Relaxed structures from a DFT study of interstitial O at the coincidence interface of Al-terminated θ-CuAl2(001) with O-terminated α-quartz SiO2(0001)

They can include metastable forms and reference structures, such as a clean host or a free molecule. Learned potentials proposed many of the starting structures, and made any amorphous part.

A periodic cell (Al60Cu30O61Si25), relaxed in r2SCAN with the first 33 atoms held:
176
Lattice="6.0007 6.0007 0 -12.0015 6.0007 0 0.1169 0.6609 22.6178" pbc="T T T"
Al 0.619 3.66 0.053
Al -5.55 5.508 0.087
Al 3.239 3.536 0.199
Al -7.924 4.222 0.271
Cu -5.971 8.107 0.367
Cu 0.267 1.267 0.821
Al 4.254 6.035 0.824
Al -0.19 6.169 0.822
Cu -5.81 2.96 0.87
Al -7.875 6.956 1.012
Cu -3.74 4.125 1.244
Al -4.161 9.247 1.242
Si 0.973 8.276 19.82
Si -8.948 5.575 20.029
Si -3.844 6.82 20.084
Si -0.735 3.488 20.204
Si -7.188 10.127 20.227
O -0.461 8.734 20.315
O -10.153 6.341 20.795
O -2.442 6.659 20.939
O -5.091 6.608 21.023
O 2.003 7.923 21.016
O -8.457 9.69 21.11
O -2.273 10.514 21.092
O 0.512 3.317 21.195
O -2.027 3.926 21.155
Al -1.923 8.589 21.187
O -5.868 10.186 21.176
Cu -9.641 8.009 22.038
Al -5.25 11.638 22.083
Al -3.192 2.905 22.272
Al -2.028 5.475 22.258
Cu 2.129 6.307 22.436
Cu -2.006 7.808 1.088
Cu -9.873 5.682 1.41
Cu -1.146 3.58 1.747
Cu -4.2 6.742 1.759
Cu 1.935 7.023 1.807
Cu -7.162 9.682 1.961
Al -2.233 5.646 2.86
Al 0.849 4.768 2.975
Al -5.194 4.75 3.099
Al -6.131 7.682 3.109
Al -0.211 7.701 3.107
Al -0.276 1.62 3.162
Al -9.25 8.823 3.22
Al -3.197 2.821 3.257
Al 3.796 5.617 3.342
Al -8.086 5.737 3.294
Al -3.018 8.545 3.339
Al -5.053 10.494 3.385
Cu -7.1 3.706 4.222
Cu -1.113 3.723 4.237
Cu -10.194 6.682 4.173
Cu -4.16 6.662 4.349
Cu 1.826 6.718 4.278
Cu -7.148 9.657 4.434
Al -0.163 5.729 5.433
Al -2.08 1.656 5.496
Al 0.914 2.687 5.481
Al -5.063 2.764 5.458
Al -3.147 4.681 5.47
Al -6.181 5.749 5.489
Al -8.153 7.645 5.526
Al -3.206 10.592 5.503
Al 2.771 4.602 5.637
Al -2.094 7.557 5.581
Al -5.13 8.695 5.607
Al -6.216 11.74 5.567
Cu -1.106 3.696 6.621
Cu -1.133 9.659 6.576
Cu -10.15 6.637 6.686
Cu 1.905 6.699 6.724
Cu -4.17 6.689 6.804
Cu -7.197 9.677 6.88
Al -7.971 5.758 7.674
Al -0.189 7.518 7.703
Al -3.126 2.761 7.803
Al -5.057 4.623 7.815
Al 0.886 4.703 7.844
Al -2.204 5.673 7.943
Al -3.147 8.679 7.935
Al -5.132 10.58 7.882
Al -0.053 1.679 7.994
Al 3.946 5.799 7.976
Al -9.245 8.668 8.018
Al -6.123 7.746 8.057
Cu -0.985 9.517 8.866
Cu -1.165 3.72 8.995
Cu -9.999 6.395 9.096
Cu 1.985 6.827 9.215
Cu -4.163 6.778 9.387
Cu -7.195 9.762 9.43
Al -8.002 7.382 10.135
Al -8.512 4.703 10.174
Al -5.782 5.218 10.329
Al 0.542 8.408 10.296
Al 0.724 4.097 10.406
Al -2.14 7.901 10.404
Al -2.422 2.443 10.548
Al -5.513 11.172 10.58
Al -1.728 5.284 10.827
Al 3.35 5.541 10.782
Al -5.542 8.286 10.825
O -7.334 5.858 10.908
Al 1.527 1.821 10.993
O -5.286 3.855 11.54
O -2.458 9.457 11.558
O 4.118 7.118 11.718
O -4.905 9.803 11.691
O -2.729 3.956 11.765
O -0.173 5.031 11.789
O -8.86 7.755 11.788
O -11.426 6.511 11.898
O 2.342 5.323 12.21
O -6.316 7.808 12.351
Si -4.104 4.127 12.647
Si -3.623 9.554 12.69
Si -0.711 0.873 12.846
Si 0.932 5.448 12.932
Si -7.768 7.911 12.994
O -4.301 5.624 13.203
O -3.572 8.149 13.449
O 0.482 6.901 13.52
O -0.437 2.23 13.633
O -8.094 9.34 13.672
O -3.572 10.798 13.683
O -4.143 3.075 13.856
O 5.094 5.649 13.862
O 0.944 4.396 14.161
O -7.986 6.813 14.152
Si -3.878 6.786 14.251
Si 1.071 7.901 14.656
Si -7.389 10.343 14.697
Si 0.033 3.244 14.803
Si -8.78 5.611 14.841
O -2.531 6.279 14.986
O -5.035 7.103 15.322
O -1.291 3.932 15.388
O -6.164 9.538 15.406
O -7.731 4.589 15.487
O 2.122 7.063 15.531
O -0.082 8.551 15.586
O 3.582 4.827 15.822
O 0.861 2.449 15.918
O -9.848 6.149 15.921
Si -2.015 5.194 16.076
Si -5.683 8.246 16.269
Si -0.882 9.65 16.471
Si 2.708 5.96 16.559
O -3.285 4.524 16.799
Si -10.503 7.303 16.857
O -0.992 5.982 17.042
O -6.889 7.497 17.044
O -5.858 4.583 17.297
O 1.505 5.161 17.299
O -4.558 8.788 17.296
O 3.67 6.799 17.536
O -1.938 8.938 17.486
O -11.689 6.654 17.741
O -9.358 7.971 17.792
Si -4.387 4.644 17.962
Si 0.205 5.712 18.107
Si -3.345 9.225 18.234
Si -7.832 7.801 18.333
Si 4.917 6.801 18.557
O -4.053 6.059 18.684
O -3.466 10.752 18.719
O 0.733 7.05 18.794
O -4.25 3.451 19.008
O -7.143 9.112 18.963
O -0.405 4.678 19.166
O -1.105 2.183 19.365
O -7.852 6.627 19.452
O 4.696 5.616 19.607
O -3.405 8.388 19.668

A periodic cell (Al60Cu30O61Si25), relaxed in r2SCAN with the first 33 atoms held:
176
Lattice="6.0007 6.0007 0 -12.0015 6.0007 0 0.1169 0.6609 22.6178" pbc="T T T"
Al 0.619 3.66 0.053
Al -5.55 5.508 0.087
Al 3.239 3.536 0.199
Al -7.924 4.222 0.271
Cu -5.971 8.107 0.367
Cu 0.267 1.267 0.821
Al 4.254 6.035 0.824
Al -0.19 6.169 0.822
Cu -5.81 2.96 0.87
Al -7.875 6.956 1.012
Cu -3.74 4.125 1.244
Al -4.161 9.247 1.242
Si 0.973 8.276 19.82
Si -8.948 5.575 20.029
Si -3.844 6.82 20.084
Si -0.735 3.488 20.204
Si -7.188 10.127 20.227
O -0.461 8.734 20.315
O -10.153 6.341 20.795
O -2.442 6.659 20.939
O -5.091 6.608 21.023
O 2.003 7.923 21.016
O -8.457 9.69 21.11
O -2.273 10.514 21.092
O 0.512 3.317 21.195
O -2.027 3.926 21.155
Al -1.923 8.589 21.187
O -5.868 10.186 21.176
Cu -9.641 8.009 22.038
Al -5.25 11.638 22.083
Al -3.192 2.905 22.272
Al -2.028 5.475 22.258
Cu 2.129 6.307 22.436
Cu -2.002 7.808 1.084
Cu -9.87 5.682 1.409
Cu -1.146 3.581 1.744
Cu -4.189 6.746 1.752
Cu 1.942 7.027 1.803
Cu -7.152 9.685 1.958
Al -2.218 5.652 2.86
Al 0.855 4.766 2.975
Al -5.192 4.764 3.088
Al -6.122 7.679 3.103
Al -0.197 7.698 3.108
Al -0.261 1.619 3.16
Al -9.238 8.826 3.213
Al -3.196 2.825 3.26
Al 3.816 5.618 3.343
Al -8.073 5.734 3.289
Al -3 8.557 3.332
Al -5.037 10.497 3.39
Cu -7.08 3.71 4.215
Cu -1.105 3.714 4.237
Cu -10.178 6.686 4.167
Cu -4.134 6.67 4.336
Cu 1.841 6.716 4.27
Cu -7.127 9.652 4.432
Al -0.151 5.724 5.417
Al -2.072 1.646 5.489
Al 0.933 2.686 5.481
Al -5.045 2.761 5.459
Al -3.134 4.684 5.467
Al -6.137 5.747 5.486
Al -8.129 7.635 5.509
Al -3.186 10.6 5.505
Al 2.796 4.601 5.623
Al -2.062 7.573 5.57
Al -5.104 8.691 5.613
Al -6.199 11.737 5.568
Cu -1.104 3.683 6.619
Cu -1.107 9.679 6.567
Cu -10.133 6.635 6.686
Cu 1.917 6.689 6.717
Cu -4.125 6.685 6.795
Cu -7.172 9.664 6.878
Al -7.909 5.805 7.653
Al -0.156 7.545 7.713
Al -3.098 2.694 7.847
Al -4.977 4.606 7.828
Al 0.917 4.648 7.779
Al -2.131 5.693 7.893
Al -3.109 8.692 7.925
Al -5.117 10.567 7.883
Al -0.039 1.673 8.015
Al 3.947 5.767 7.986
Al -9.212 8.632 8.011
Al -6.034 7.755 8.088
Cu -0.954 9.567 8.855
Cu -1.143 3.739 8.989
Cu -10.02 6.375 9.099
Cu 1.934 6.71 9.225
Cu -4.039 6.747 9.397
Cu -7.214 9.724 9.435
Al -7.904 7.272 10.048
Al -8.56 4.693 10.078
Al -5.925 5.346 10.256
Al 0.62 8.504 10.25
Al 0.68 4.448 10.379
Al -2.089 7.984 10.403
Al -2.4 2.481 10.559
Al -5.563 11.072 10.609
Al -1.849 5.332 10.789
Al 3.346 5.576 10.854
Al -5.537 8.119 10.885
Al -10.339 7.581 11.084
O 1.169 3.147 11.351
O -5.318 3.942 11.499
O -2.454 9.564 11.551
O 4.171 7.133 11.678
O -4.935 9.708 11.709
O -2.755 3.972 11.756
O -0.281 5.28 11.75
O -8.7 7.443 11.788
O -11.413 6.406 11.95
O 2.268 5.508 12.247
O -6.222 7.645 12.464
Si -4.146 4.161 12.623
Si -3.623 9.562 12.688
Si -0.707 0.852 12.853
Si 0.834 5.526 12.938
Si -7.701 7.799 13.03
O -4.279 5.655 13.192
O -3.485 8.158 13.443
O 0.385 6.946 13.6
O -8.082 9.274 13.577
O -0.49 2.178 13.694
O -3.598 10.804 13.692
O -4.198 3.106 13.83
O 5.027 5.607 13.822
O 0.837 4.422 14.115
Si -3.841 6.803 14.245
O -7.972 6.785 14.252
Si -7.444 10.294 14.645
Si 1.063 7.935 14.681
Si 0.012 3.237 14.805
Si -8.808 5.577 14.88
O -2.509 6.26 14.979
O -4.996 7.133 15.315
O -6.219 9.515 15.389
O -1.296 3.891 15.467
O -7.782 4.527 15.516
O 2.157 7.091 15.502
O 3.503 4.778 15.75
O -0.038 8.574 15.674
O 0.917 2.47 15.886
O -9.88 6.122 15.95
Si -2.033 5.179 16.091
Si -5.683 8.252 16.262
Si 2.696 5.947 16.515
Si -0.896 9.649 16.523
O -3.341 4.535 16.776
Si -10.498 7.321 16.854
O -1.04 5.984 17.078
O -6.863 7.482 17.056
O -5.905 4.621 17.346
O 1.47 5.183 17.253
O -4.567 8.824 17.284
O 3.685 6.738 17.508
O -1.94 8.918 17.532
O -11.689 6.705 17.75
O -9.338 7.974 17.781
Si -4.412 4.654 17.966
Si 0.191 5.718 18.102
Si -3.36 9.227 18.245
Si -7.819 7.796 18.333
Si 4.908 6.804 18.553
O -4.048 6.063 18.684
O -3.471 10.757 18.723
O 0.736 7.046 18.8
O -4.259 3.453 19.003
O -7.138 9.112 18.964
O -0.385 4.671 19.168
O -1.143 2.188 19.365
O -7.85 6.627 19.457
O 4.707 5.62 19.611
O -3.427 8.394 19.679

A slab (Al60Cu30O61Si25, net moment 1.7 μB), relaxed in r2SCAN with the first 33 atoms held:
176
Lattice="6.0007 6.0007 0 -12.0015 6.0007 0 0 0 34.44" pbc="T T F"
Si 0.973 8.276 14.96
Si -8.948 5.575 15.169
Si -3.844 6.82 15.224
Si -0.735 3.488 15.343
Si -7.188 10.127 15.366
O -0.461 8.734 15.455
O -10.153 6.341 15.935
O -2.442 6.659 16.078
O 3.544 3.689 16.25
O -8.274 4.513 16.232
O -5.091 6.608 16.162
O 2.003 7.923 16.155
O 0.512 3.317 16.334
O -2.027 3.926 16.295
Al -1.923 8.589 16.326
O -5.868 10.186 16.315
Al -11.251 5.637 17.222
Cu -9.641 8.009 17.177
Al -3.192 2.905 17.411
Al -2.028 5.475 17.397
Cu 2.129 6.307 17.576
Al 0.736 4.32 17.81
Al -5.433 6.169 17.845
Al 3.356 4.197 17.956
Al -7.807 4.883 18.028
Cu -5.854 8.768 18.124
Cu 0.384 1.928 18.578
Cu -5.693 3.621 18.627
Al 4.371 6.695 18.581
Al -0.073 6.829 18.58
Al -7.758 7.617 18.769
Cu -3.624 4.786 19.001
Al -4.044 9.908 18.999
O -8.611 7.803 6.536
O -3.504 9.714 6.498
O -0.252 0.676 6.574
O -3.266 3.973 6.568
O 1.552 5.707 6.676
O -10.897 6.513 7.411
O -6.267 7.833 7.604
O -2.166 4.128 7.741
O 2.674 5.836 7.827
Si -4.075 9.254 7.904
Si -7.909 7.771 7.985
Si -3.746 4.032 8.112
O -5.752 9.103 8.08
Si -0.336 0.578 8.185
Si 1.144 5.426 8.216
O -3.459 7.806 8.329
O -4.451 5.331 8.736
O -4.337 2.75 8.846
O 0.858 3.969 8.791
O -8.238 6.424 8.813
O 5.204 5.307 8.997
O -8.239 9.003 8.991
O -0.684 1.85 9.094
O 0.29 6.519 9.052
O -3.818 10.296 9.143
Si -3.895 6.705 9.399
Si -0.029 3.115 9.834
Si -7.514 10.153 9.839
Si -8.951 5.439 9.856
Si 0.897 7.782 9.876
O -2.596 6.331 10.292
O -1.212 4.04 10.4
O -5.058 7.264 10.375
O -0.261 8.588 10.649
O -7.793 4.75 10.749
O 3.324 4.897 10.691
O -9.932 6.253 10.875
O 1.948 7.183 10.944
O -6.461 9.517 10.898
O 0.88 2.592 11.07
Si -1.937 5.208 11.223
Si -5.686 8.235 11.476
Si -6.906 3.726 11.587
Si 2.694 5.964 11.697
Si -10.465 7.373 11.902
O -3.101 4.442 12.049
O -0.879 5.971 12.178
O -5.736 4.554 12.345
O -6.721 7.33 12.342
O -4.509 8.783 12.451
O 1.61 5.116 12.576
O 3.808 6.694 12.604
O -1.876 9.015 12.703
O -9.25 7.948 12.828
O 0.417 0.741 12.905
Si -4.31 4.619 13.085
Si 0.269 5.689 13.272
Si -3.316 9.238 13.383
Si -7.779 7.762 13.475
Si -1.004 0.797 13.672
O -4.025 6.044 13.836
O -9.486 4.76 13.883
O 0.761 7.034 13.977
O -7.144 9.104 14.12
O -4.252 3.468 14.194
O -0.402 4.702 14.352
O -1.113 2.176 14.515
O -7.862 6.651 14.663
O 4.766 5.63 14.764
O -3.392 8.397 14.838
Cu -1.888 8.475 18.866
Cu -9.752 6.341 19.175
Cu -1.032 4.259 19.517
Cu -4.089 7.402 19.54
Cu 2.042 7.7 19.577
Cu -7.029 10.342 19.706
Al -2.116 6.309 20.639
Al 0.949 5.417 20.752
Al -0.176 2.279 20.91
Al 2.871 3.481 20.936
Al -5.122 5.416 20.858
Al -6.021 8.329 20.857
Al -0.111 8.384 20.872
Al -3.1 3.509 21.03
Al 3.916 6.286 21.074
Al -7.974 6.374 21.064
Al -2.897 9.22 21.116
Al -4.912 11.172 21.145
Cu -10.081 7.367 21.943
Cu -1.015 4.378 22.019
Cu 1.925 7.391 22.015
Cu -6.998 4.368 22.075
Cu -4.045 7.315 22.102
Cu -7.016 10.307 22.138
Al 0.998 3.373 23.233
Al -0.08 6.382 23.209
Al -0.092 0.393 23.298
Al -1.984 2.316 23.252
Al -4.989 3.432 23.264
Al -9.087 5.3 23.315
Al -3.034 5.336 23.261
Al 2.89 5.254 23.318
Al -6.079 6.407 23.306
Al -8.044 8.287 23.267
Al -4.986 9.352 23.343
Al -1.966 8.255 23.376
Cu 1.972 7.343 24.399
Cu -7.04 4.357 24.488
Cu -1.033 4.352 24.464
Cu -10.068 7.343 24.484
Cu -4.037 7.32 24.538
Cu -7.038 10.309 24.529
Al -3.09 3.385 25.58
Al -4.996 5.256 25.64
Al 1.013 5.286 25.574
Al 4.019 6.397 25.615
Al -0.08 8.279 25.588
Al -3.113 9.396 25.65
Al -0.094 2.319 25.657
Al 2.91 3.364 25.691
Al -8.005 6.411 25.658
Al -1.985 6.367 25.715
Al -6.075 8.277 25.719
Al -5.01 11.305 25.699
Cu 1.957 7.327 26.813
Cu -7.047 4.314 26.904
Cu -1.091 4.364 26.98
Cu -10.07 7.35 26.992
Cu -4.007 7.259 27.036
Cu -7.032 10.332 26.988
Al -0.203 0.475 27.885
Al -2.078 2.291 27.9
Al 1.046 3.495 27.885
Al -3.397 4.935 27.866
Al -9.097 5.255 27.908
Al 2.902 5.33 27.887
Al 0.072 6.272 27.943
Al -6.141 6.36 27.91
Al -7.951 8.23 27.922
Al -1.985 8.3 27.907
Al -4.912 9.404 27.929
Al -5.292 3.025 28.119
O -0.539 7.722 28.866

A slab (Al60Cu30O61Si25, net moment 1.7 μB), relaxed in r2SCAN with the first 33 atoms held:
176
Lattice="6.0007 6.0007 0 -12.0015 6.0007 0 0 0 34.44" pbc="T T F"
Si 0.973 8.276 14.96
Si -8.948 5.575 15.169
Si -3.844 6.82 15.224
Si -0.735 3.488 15.343
Si -7.188 10.127 15.366
O -0.461 8.734 15.455
O -10.153 6.341 15.935
O -2.442 6.659 16.078
O 3.544 3.689 16.25
O -8.274 4.513 16.232
O -5.091 6.608 16.162
O 2.003 7.923 16.155
O 0.512 3.317 16.334
O -2.027 3.926 16.295
Al -1.923 8.589 16.326
O -5.868 10.186 16.315
Al -11.251 5.637 17.222
Cu -9.641 8.009 17.177
Al -3.192 2.905 17.411
Al -2.028 5.475 17.397
Cu 2.129 6.307 17.576
Al 0.736 4.32 17.81
Al -5.433 6.169 17.845
Al 3.356 4.197 17.956
Al -7.807 4.883 18.028
Cu -5.854 8.768 18.124
Cu 0.384 1.928 18.578
Cu -5.693 3.621 18.627
Al 4.371 6.695 18.581
Al -0.073 6.829 18.58
Al -7.758 7.617 18.769
Cu -3.624 4.786 19.001
Al -4.044 9.908 18.999
O -8.613 7.803 6.538
O -3.506 9.714 6.5
O -0.246 0.686 6.577
O -3.266 3.974 6.57
O 1.539 5.704 6.673
O -10.895 6.517 7.418
O -6.269 7.83 7.605
O -2.167 4.125 7.743
O 2.667 5.831 7.819
Si -4.077 9.252 7.904
Si -7.91 7.767 7.986
Si -3.747 4.03 8.114
O -5.754 9.1 8.08
Si -0.336 0.578 8.187
Si 1.139 5.422 8.215
O -3.46 7.803 8.328
O -4.451 5.329 8.74
O -4.338 2.747 8.845
O 0.854 3.965 8.79
O -8.238 6.418 8.812
O 5.198 5.303 8.987
O -8.241 8.997 8.995
O -0.686 1.845 9.101
O 0.29 6.515 9.056
O -3.821 10.293 9.146
Si -3.896 6.704 9.4
Si -0.031 3.113 9.836
Si -7.515 10.151 9.838
Si -8.954 5.437 9.857
Si 0.896 7.78 9.877
O -2.596 6.332 10.293
O -1.214 4.039 10.401
O -5.058 7.265 10.375
O -0.262 8.588 10.648
O 3.324 4.898 10.689
O -7.796 4.749 10.752
O -9.934 6.254 10.873
O 1.947 7.183 10.946
O -6.46 9.519 10.898
O 0.88 2.594 11.073
Si -1.937 5.209 11.224
Si -5.686 8.237 11.476
Si -6.907 3.725 11.588
Si 2.694 5.964 11.697
Si -10.465 7.374 11.902
O -3.101 4.443 12.05
O -0.878 5.971 12.178
O -5.736 4.553 12.344
O -6.721 7.332 12.341
O -4.509 8.784 12.45
O 1.611 5.115 12.576
O 3.809 6.692 12.604
O -1.875 9.014 12.704
O -9.25 7.947 12.828
O 0.417 0.74 12.906
Si -4.311 4.619 13.085
Si 0.27 5.689 13.272
Si -3.316 9.238 13.383
Si -7.779 7.762 13.474
Si -1.004 0.797 13.673
O -4.026 6.045 13.836
O -9.485 4.76 13.882
O 0.761 7.034 13.977
O -7.144 9.104 14.12
O -4.252 3.468 14.194
O -0.401 4.702 14.352
O -1.113 2.177 14.515
O -7.862 6.651 14.663
O 4.766 5.63 14.765
O -3.393 8.397 14.838
Cu -1.886 8.473 18.867
Cu -9.752 6.346 19.192
Cu -1.035 4.263 19.504
Cu -4.093 7.4 19.544
Cu 2.035 7.702 19.573
Cu -7.022 10.352 19.703
Al -2.115 6.32 20.621
Al 0.957 5.424 20.74
Al -0.175 2.283 20.899
Al 2.885 3.488 20.941
Al -5.118 5.417 20.875
Al -6.017 8.338 20.859
Al -0.11 8.407 20.872
Al -3.107 3.505 21.02
Al 3.913 6.29 21.075
Al -7.961 6.377 21.078
Al -2.874 9.222 21.106
Al -4.891 11.158 21.154
Cu -10.076 7.364 21.924
Cu -1.017 4.388 21.983
Cu 1.922 7.398 22.014
Cu -7 4.379 22.114
Cu -4.046 7.332 22.102
Cu -7.006 10.313 22.141
Al -1.99 2.31 23.228
Al 1.021 3.378 23.192
Al -3.049 5.34 23.218
Al -0.073 6.395 23.19
Al -0.074 0.394 23.295
Al -4.987 3.438 23.273
Al -9.07 5.292 23.343
Al 2.892 5.264 23.32
Al -6.073 6.406 23.342
Al -8.029 8.296 23.275
Al -4.977 9.364 23.35
Al -1.965 8.294 23.398
Cu -1.02 4.348 24.383
Cu 1.975 7.357 24.412
Cu -10.039 7.343 24.47
Cu -4.026 7.339 24.53
Cu -7.028 10.32 24.54
Cu -7.021 4.352 24.554
Al -0.078 2.294 25.56
Al -3.075 3.41 25.573
Al 1.013 5.305 25.567
Al -1.949 6.368 25.593
Al 4.022 6.399 25.6
Al -0.048 8.278 25.623
Al 2.89 3.392 25.675
Al -4.971 5.292 25.692
Al -7.99 6.402 25.686
Al -6.067 8.287 25.723
Al -4.974 11.294 25.692
Al -3.054 9.372 25.782
Cu -1.02 4.326 26.813
Cu 1.983 7.337 26.849
Cu -7.012 4.28 27.024
Cu -3.978 7.332 27.007
Cu -10.04 7.37 26.983
Cu -7.062 10.342 27.008
Al -1.992 2.316 27.847
Al -0.145 0.457 27.894
Al 0.904 3.338 27.904
Al -4.878 3.398 27.88
Al -3.033 5.232 27.883
Al -9.104 5.275 27.942
Al 2.93 5.354 27.887
Al -6.087 6.392 27.939
Al -1.657 7.96 27.859
Al -7.92 8.215 27.913
Al -4.938 9.44 27.947
Al 0.232 6.055 28.101
O 1.495 4.78 28.856

A slab (Al60Cu30O61Si25, net moment 1.7 μB), relaxed in r2SCAN with the first 33 atoms held:
176
Lattice="6.0007 6.0007 0 -12.0015 6.0007 0 0 0 34.44" pbc="T T F"
Si 0.973 8.276 14.96
Si -8.948 5.575 15.169
Si -3.844 6.82 15.224
Si -0.735 3.488 15.343
Si -7.188 10.127 15.366
O -0.461 8.734 15.455
O -10.153 6.341 15.935
O -2.442 6.659 16.078
O 3.544 3.689 16.25
O -8.274 4.513 16.232
O -5.091 6.608 16.162
O 2.003 7.923 16.155
O 0.512 3.317 16.334
O -2.027 3.926 16.295
Al -1.923 8.589 16.326
O -5.868 10.186 16.315
Al -11.251 5.637 17.222
Cu -9.641 8.009 17.177
Al -3.192 2.905 17.411
Al -2.028 5.475 17.397
Cu 2.129 6.307 17.576
Al 0.736 4.32 17.81
Al -5.433 6.169 17.845
Al 3.356 4.197 17.956
Al -7.807 4.883 18.028
Cu -5.854 8.768 18.124
Cu 0.384 1.928 18.578
Cu -5.693 3.621 18.627
Al 4.371 6.695 18.581
Al -0.073 6.829 18.58
Al -7.758 7.617 18.769
Cu -3.624 4.786 19.001
Al -4.044 9.908 18.999
O -8.612 7.806 6.538
O -3.504 9.715 6.5
O -0.244 0.695 6.578
O -3.264 3.977 6.57
O 1.531 5.704 6.673
O -10.894 6.523 7.421
O -6.269 7.827 7.606
O -2.168 4.124 7.747
O 2.662 5.832 7.816
Si -4.076 9.252 7.903
Si -7.91 7.767 7.987
Si -3.749 4.03 8.113
O -5.754 9.099 8.077
Si -0.337 0.581 8.188
Si 1.135 5.422 8.216
O -3.461 7.803 8.327
O -4.452 5.329 8.74
O -4.346 2.746 8.838
O 0.853 3.964 8.791
O -8.238 6.418 8.812
O 5.196 5.302 8.982
O -8.241 8.996 8.997
O -0.688 1.845 9.106
O 0.286 6.514 9.058
O -3.822 10.292 9.146
Si -3.897 6.704 9.4
Si -0.032 3.113 9.839
Si -7.515 10.152 9.837
Si -8.955 5.437 9.857
Si 0.894 7.781 9.875
O -2.596 6.332 10.292
O -1.214 4.04 10.403
O -5.058 7.266 10.375
O -0.262 8.589 10.649
O 3.326 4.9 10.689
O -7.798 4.749 10.753
O -9.935 6.255 10.872
O 1.95 7.187 10.941
O -6.458 9.521 10.896
O 0.879 2.594 11.075
Si -1.938 5.21 11.224
Si -5.687 8.239 11.475
Si -6.908 3.725 11.589
Si 2.694 5.967 11.695
Si -10.466 7.373 11.903
O -3.104 4.444 12.048
O -0.881 5.973 12.179
O -5.738 4.554 12.346
O -6.723 7.333 12.339
O -4.51 8.784 12.451
O 1.609 5.119 12.572
O 3.807 6.695 12.605
O -1.876 9.013 12.705
O -9.251 7.946 12.828
O 0.416 0.739 12.906
Si -4.312 4.619 13.085
Si 0.268 5.689 13.271
Si -3.316 9.238 13.384
Si -7.779 7.762 13.474
Si -1.005 0.797 13.673
O -4.026 6.045 13.836
O -9.486 4.76 13.883
O 0.761 7.034 13.977
O -7.144 9.104 14.121
O -4.252 3.468 14.194
O -0.4 4.701 14.351
O -1.113 2.176 14.515
O -7.861 6.65 14.662
O 4.764 5.629 14.764
O -3.393 8.397 14.839
Cu -1.886 8.475 18.866
Cu -9.754 6.347 19.185
Cu -1.034 4.255 19.51
Cu -4.089 7.401 19.537
Cu 2.039 7.692 19.581
Cu -7.028 10.349 19.703
Al -2.116 6.309 20.631
Al 0.951 5.419 20.75
Al -0.178 2.275 20.901
Al 2.877 3.485 20.935
Al -5.126 5.409 20.858
Al -6.021 8.332 20.85
Al -0.11 8.383 20.88
Al -3.108 3.501 21.027
Al 3.914 6.289 21.075
Al -7.964 6.37 21.065
Al -2.892 9.222 21.113
Al -4.909 11.168 21.146
Cu -10.078 7.365 21.929
Cu -1.018 4.374 21.998
Cu 1.924 7.388 22.027
Cu -6.997 4.365 22.09
Cu -4.049 7.315 22.087
Cu -7.016 10.309 22.135
Al -1.996 2.306 23.247
Al 1.011 3.373 23.205
Al -3.047 5.327 23.234
Al -0.077 6.385 23.2
Al -0.087 0.395 23.294
Al -4.991 3.423 23.285
Al -9.075 5.293 23.32
Al 2.887 5.265 23.325
Al -6.081 6.399 23.308
Al -8.037 8.291 23.262
Al -4.985 9.361 23.33
Al -1.956 8.266 23.372
Cu -1.02 4.342 24.412
Cu 1.963 7.347 24.434
Cu -7.03 4.35 24.523
Cu -10.054 7.34 24.469
Cu -4.039 7.331 24.502
Cu -7.039 10.321 24.527
Al -0.091 2.295 25.613
Al -3.075 3.396 25.588
Al 0.999 5.307 25.599
Al -1.959 6.385 25.624
Al 4.003 6.394 25.64
Al -0.081 8.274 25.648
Al 2.898 3.373 25.682
Al -4.979 5.28 25.659
Al -8.001 6.401 25.67
Al -6.088 8.285 25.695
Al -3.083 9.381 25.686
Al -4.995 11.293 25.693
Cu -1.029 4.351 26.868
Cu 1.95 7.335 26.889
Cu -7.029 4.304 26.973
Cu -10.059 7.338 26.97
Cu -4.01 7.325 26.957
Cu -7.043 10.345 26.984
Al -0.19 0.481 27.876
Al -2.027 2.338 27.881
Al -4.906 3.423 27.857
Al 1.011 3.436 27.88
Al -9.114 5.244 27.914
Al -3.097 5.223 27.851
Al 2.858 5.276 27.881
Al -6.113 6.409 27.895
Al -7.959 8.243 27.915
Al -4.941 9.405 27.923
Al 0.049 6.246 28.004
Al -1.955 8.246 27.956
O -0.981 7.24 28.984
